Relaxed crystal structures

Y2CuGa3 (P3m1), relaxed in r2SCAN:
{"group": "P3m1", "cell": {"a": 4.333, "c": 7.287}, "sites": [["Y", "1a", 0, 0, 0], ["Y", "1a", 0, 0, 0.469], ["Cu", "1b", "1/3", "2/3", 0.2004], ["Ga", "1b", "1/3", "2/3", 0.779], ["Ga", "1c", "2/3", "1/3", 0.252], ["Ga", "1c", "2/3", "1/3", 0.6886]]}

YCuSi (P63/mmc), relaxed in LDA:
{"group": "P6_3/mmc", "cell": {"a": 4.047, "c": 7.412}, "sites": [["Y", "2a", 0, 0, 0], ["Cu", "2c", "1/3", "2/3", 0.25], ["Si", "2d", "1/3", "2/3", 0.75]]}

YZnGa (P-3m1), relaxed in r2SCAN:
{"group": "P-3m1", "cell": {"a": 4.377, "c": 7.276}, "sites": [["Y", "2c", 0, 0, 0.2621], ["Ga", "2d", "1/3", "2/3", 0.0455], ["Zn", "2d", "1/3", "2/3", 0.4772]]}

LiY2Ga3 (P3m1), relaxed in r2SCAN:
{"group": "P3m1", "cell": {"a": 4.429, "c": 7.257}, "sites": [["Y", "1a", 0, 0, 0], ["Y", "1a", 0, 0, 0.479], ["Li", "1b", "1/3", "2/3", 0.2102], ["Ga", "1b", "1/3", "2/3", 0.7838], ["Ga", "1c", "2/3", "1/3", 0.2611], ["Ga", "1c", "2/3", "1/3", 0.6892]]}

YZnAl (P63mc), relaxed in r2SCAN:
{"group": "P6_3mc", "cell": {"a": 4.453, "c": 7.205}, "sites": [["Y", "2a", 0, 0, 0], ["Zn", "2b", "1/3", "2/3", 0.207], ["Al", "2b", "1/3", "2/3", 0.7741]]}

Y2Zn3Sn (P3m1), relaxed in r2SCAN:
{"group": "P3m1", "cell": {"a": 4.48, "c": 7.376}, "sites": [["Y", "1a", 0, 0, 0], ["Y", "1a", 0, 0, 0.4632], ["Zn", "1b", "1/3", "2/3", 0.2116], ["Sn", "1b", "1/3", "2/3", 0.7604], ["Zn", "1c", "2/3", "1/3", 0.2576], ["Zn", "1c", "2/3", "1/3", 0.6528]]}

YMgGa (P4/nmm), relaxed in LDA:
{"group": "P4/nmm", "origin": 2, "cell": {"a": 4.207, "c": 7.305}, "sites": [["Mg", "2a", 0.75, 0.25, 0], ["Ga", "2c", 0.25, 0.25, 0.2522], ["Y", "2c", 0.25, 0.25, 0.6525]]}

Y2Zn3Si (P3m1), relaxed in r2SCAN:
{"group": "P3m1", "cell": {"a": 4.303, "c": 7.318}, "sites": [["Y", "1a", 0, 0, 0], ["Y", "1a", 0, 0, 0.4856], ["Zn", "1b", "1/3", "2/3", 0.2287], ["Si", "1b", "1/3", "2/3", 0.7683], ["Zn", "1c", "2/3", "1/3", 0.2665], ["Zn", "1c", "2/3", "1/3", 0.7034]]}

Y2CdZn2Si (P3m1), relaxed in r2SCAN:
{"group": "P3m1", "cell": {"a": 4.44, "c": 7.335}, "sites": [["Y", "1a", 0, 0, 0], ["Y", "1a", 0, 0, 0.4683], ["Zn", "1b", "1/3", "2/3", 0.2151], ["Si", "1b", "1/3", "2/3", 0.7932], ["Zn", "1c", "2/3", "1/3", 0.2646], ["Cd", "1c", "2/3", "1/3", 0.6925]]}

Y2Cu2SnSi (P3m1), relaxed in r2SCAN:
{"group": "P3m1", "cell": {"a": 4.353, "c": 7.268}, "sites": [["Y", "1a", 0, 0, 0], ["Y", "1a", 0, 0, 0.4793], ["Cu", "1b", "1/3", "2/3", 0.2022], ["Sn", "1b", "1/3", "2/3", 0.7593], ["Si", "1c", "2/3", "1/3", 0.2657], ["Cu", "1c", "2/3", "1/3", 0.666]]}

YZnAl (P-3m1), relaxed in r2SCAN:
{"group": "P-3m1", "cell": {"a": 4.452, "c": 7.258}, "sites": [["Y", "2c", 0, 0, 0.2634], ["Al", "2d", "1/3", "2/3", 0.0297], ["Zn", "2d", "1/3", "2/3", 0.4775]]}

YZnAl (P-3m1), relaxed in LDA:
{"group": "P-3m1", "cell": {"a": 4.384, "c": 7.031}, "sites": [["Y", "2c", 0, 0, 0.2644], ["Al", "2d", "1/3", "2/3", 0.0293], ["Zn", "2d", "1/3", "2/3", 0.479]]}

Y2CuAl3 (P3m1), relaxed in LDA:
{"group": "P3m1", "cell": {"a": 4.385, "c": 7.014}, "sites": [["Y", "1a", 0, 0, 0], ["Y", "1a", 0, 0, 0.4737], ["Cu", "1b", "1/3", "2/3", 0.1957], ["Al", "1b", "1/3", "2/3", 0.7741], ["Al", "1c", "2/3", "1/3", 0.2483], ["Al", "1c", "2/3", "1/3", 0.7025]]}

Y2BeZn2Si (P3m1), relaxed in r2SCAN:
{"group": "P3m1", "cell": {"a": 4.196, "c": 7.372}, "sites": [["Y", "1a", 0, 0, 0], ["Y", "1a", 0, 0, 0.4747], ["Be", "1b", "1/3", "2/3", 0.2239], ["Si", "1b", "1/3", "2/3", 0.7607], ["Zn", "1c", "2/3", "1/3", 0.2524], ["Zn", "1c", "2/3", "1/3", 0.7051]]}
